Relaxed structures from a DFT study of Zr3N4 (Pnma)

They can include metastable forms and reference structures, such as a clean host or a free molecule. Learned potentials proposed many of the starting structures, and made any amorphous part.

A crystal (Zr3N4), relaxed in rev-vdW-DF2:
{"group": "Pnma", "cell": {"a": 9.755, "b": 3.28, "c": 10.821}, "sites": [["N", "4c", 0.0046, 0.25, 0.7262], ["N", "4c", 0.1027, 0.75, 0.0283], ["N", "4c", 0.1439, 0.75, 0.5182], ["N", "4c", 0.2363, 0.75, 0.786], ["Zr", "4c", 0.069, 0.25, 0.3759], ["Zr", "4c", 0.1079, 0.25, 0.9068], ["Zr", "4c", 0.2317, 0.25, 0.6482]]}
